Relaxed crystal structures

MgSO3·5H2O (P1), relaxed in r2SCAN+rVV10:
{"group": "P1", "cell": {"a": 6.045, "b": 5.463, "c": 7.013, "alpha": 103.3, "beta": 116.55, "gamma": 64.09}, "sites": [["Mg", "1a", 0, 0, 0], ["S", "1a", 0.1699, 0.2764, 0.4829], ["O", "1a", 0.1644, 0.2244, 0.2561], ["O", "1a", -0.1245, 0.3941, 0.4524], ["O", "1a", 0.2833, -0.0131, 0.5627], ["O", "1a", -0.354, 0.1824, 0.0624], ["O", "1a", 0.1813, -0.3163, 0.1957], ["O", "1a", -0.1458, 0.3139, -0.1885], ["O", "1a", 0.3407, -0.1766, -0.0781], ["O", "1a", -0.1988, -0.1909, -0.2613], ["H", "1a", -0.3071, 0.267, 0.2081], ["H", "1a", 0.2346, -0.2385, 0.3427], ["H", "1a", -0.4507, 0.0739, 0.0521], ["H", "1a", 0.1719, -0.489, 0.2028], ["H", "1a", -0.1528, 0.2904, -0.3336], ["H", "1a", 0.3082, -0.1337, -0.2199], ["H", "1a", -0.148, 0.4972, -0.1478], ["H", "1a", 0.431, -0.3726, -0.066], ["H", "1a", -0.399, -0.1083, -0.3269], ["H", "1a", -0.1528, -0.3209, -0.374]]}

MgSO4·4H2O (P1), relaxed in r2SCAN+rVV10:
{"group": "P1", "cell": {"a": 5.36, "b": 5.133, "c": 5.783, "alpha": 76.25, "beta": 84.74, "gamma": 96.67}, "sites": [["Mg", "1a", 0, 0, 0], ["S", "1a", 0.5608, 0.3472, -0.2877], ["O", "1a", 0.3575, 0.1973, -0.0981], ["O", "1a", 0.8105, 0.2732, -0.2211], ["O", "1a", 0.5673, 0.6425, -0.3082], ["O", "1a", 0.5199, 0.2885, -0.5198], ["O", "1a", -0.3427, -0.2564, 0.1106], ["O", "1a", 0.1563, -0.2666, 0.2725], ["O", "1a", 0.0947, -0.2323, -0.2379], ["O", "1a", -0.0488, 0.2002, 0.2605], ["H", "1a", -0.3629, -0.4275, 0.2356], ["H", "1a", -0.3893, -0.3041, -0.0378], ["H", "1a", 0.3408, -0.2288, 0.2328], ["H", "1a", 0.1203, -0.2083, 0.4196], ["H", "1a", 0.2727, -0.2628, -0.2574], ["H", "1a", -0.0053, -0.4106, -0.2166], ["H", "1a", -0.2122, 0.1926, 0.3545], ["H", "1a", 0.0572, 0.3578, 0.2821]]}

MgSO3·5H2O (P1), relaxed in r2SCAN+rVV10:
{"group": "P1", "cell": {"a": 5.439, "b": 5.235, "c": 6.997, "alpha": 106.19, "beta": 105.51, "gamma": 66.99}, "sites": [["Mg", "1a", 0, 0, 0], ["S", "1a", 0.2059, 0.0005, -0.3845], ["O", "1a", 0.2716, -0.0107, -0.1591], ["O", "1a", 0.4336, -0.2449, -0.4779], ["O", "1a", 0.2641, 0.267, -0.3882], ["O", "1a", 0.117, 0.2987, 0.2217], ["O", "1a", -0.1172, -0.3073, -0.219], ["O", "1a", 0.3041, -0.3323, 0.1287], ["O", "1a", -0.3115, 0.3404, -0.1167], ["O", "1a", -0.2773, -0.0164, 0.1476], ["H", "1a", 0.161, 0.4406, 0.1849], ["H", "1a", 0.1751, 0.3094, 0.3693], ["H", "1a", -0.2816, -0.269, -0.3279], ["H", "1a", 0.0316, -0.4576, -0.2858], ["H", "1a", 0.3779, -0.2944, 0.2765], ["H", "1a", 0.4575, -0.4446, 0.0574], ["H", "1a", -0.4579, 0.3101, -0.2319], ["H", "1a", -0.2473, 0.475, -0.1456], ["H", "1a", -0.3161, 0.0744, 0.2815], ["H", "1a", -0.4514, -0.0011, 0.0551]]}

MgSO3·5H2O (P1), relaxed in r2SCAN+rVV10:
{"group": "P1", "cell": {"a": 5.568, "b": 5.202, "c": 6.598, "alpha": 103.76, "beta": 87.6, "gamma": 66.66}, "sites": [["Mg", "1a", 0, 0, 0], ["S", "1a", 0.389, -0.0604, -0.3955], ["O", "1a", 0.3246, 0.0003, -0.1564], ["O", "1a", 0.6484, -0.3311, -0.4614], ["O", "1a", 0.4577, 0.1906, -0.4217], ["O", "1a", 0.0228, 0.3247, 0.2276], ["O", "1a", 0.0061, -0.348, -0.2269], ["O", "1a", 0.2542, -0.3134, 0.1431], ["O", "1a", -0.2677, 0.3248, -0.1236], ["O", "1a", -0.3322, 0.012, 0.16], ["H", "1a", 0.1014, 0.4445, 0.1841], ["H", "1a", -0.1335, 0.4618, 0.3336], ["H", "1a", -0.1248, -0.3225, -0.3284], ["H", "1a", 0.1764, -0.5052, -0.3063], ["H", "1a", 0.2736, -0.2299, 0.2874], ["H", "1a", 0.4341, -0.4365, 0.0643], ["H", "1a", -0.3534, 0.2772, -0.2481], ["H", "1a", -0.1828, 0.4471, -0.1538], ["H", "1a", -0.416, 0.0984, 0.3091], ["H", "1a", -0.4705, 0.0223, 0.0722]]}

MgSO3·5H2O (P1), relaxed in r2SCAN:
{"group": "P1", "cell": {"a": 5.618, "b": 5.273, "c": 6.674, "alpha": 104.14, "beta": 87.12, "gamma": 66.63}, "sites": [["Mg", "1a", 0, 0, 0], ["S", "1a", 0.3963, -0.0674, -0.3945], ["O", "1a", 0.3238, -0.0045, -0.158], ["O", "1a", 0.6583, -0.3312, -0.4566], ["O", "1a", 0.4591, 0.1843, -0.4181], ["O", "1a", 0.0195, 0.3275, 0.2232], ["O", "1a", 0.0075, -0.3514, -0.2208], ["O", "1a", 0.2511, -0.3072, 0.1443], ["O", "1a", -0.2672, 0.3177, -0.1243], ["O", "1a", -0.3339, 0.0206, 0.1636], ["H", "1a", 0.0963, 0.446, 0.1802], ["H", "1a", -0.1316, 0.4621, 0.3343], ["H", "1a", -0.1206, -0.3257, -0.3215], ["H", "1a", 0.1763, -0.5089, -0.2997], ["H", "1a", 0.2714, -0.2275, 0.2873], ["H", "1a", 0.4291, -0.4331, 0.0653], ["H", "1a", -0.3525, 0.2694, -0.2462], ["H", "1a", -0.1847, 0.4387, -0.1551], ["H", "1a", -0.4151, 0.0992, 0.3125], ["H", "1a", -0.4716, 0.0272, 0.0797]]}
